Relaxed point defects in HfAl2 (P63/mmc)

Each is one defect in a periodic cell, named by the atoms that it adds and removes. Nearby atoms may have rearranged, and its site needn't be the most stable one. Unless it was free, the lattice is the bulk crystal's, which may come from another functional.

One interstitial H atom (Al8HHf4), relaxed in r2SCAN with the lattice free:
13
Lattice="-2.6172 -4.5482 -0.0035 -7.8647 -4.5407 -0.0071 -0.0058 -0.0034 -8.71" pbc="T T T"
Al -7.797 -4.503 -8.599
Hf -2.547 -1.472 -8.07
Al -7.781 -6.05 -6.454
Al -6.445 -3.723 -6.456
Al -3.881 -3.723 -6.451
Hf -2.531 -1.463 -4.849
Al -7.791 -4.5 -4.27
Hf -5.232 -3.022 -3.71
H -3.615 -2.089 -3.448
Al -1.253 -0.725 -2.074
Al -6.433 -5.245 -2.02
Al -2.51 -2.959 -2.017
Hf -5.141 -2.97 -0.458
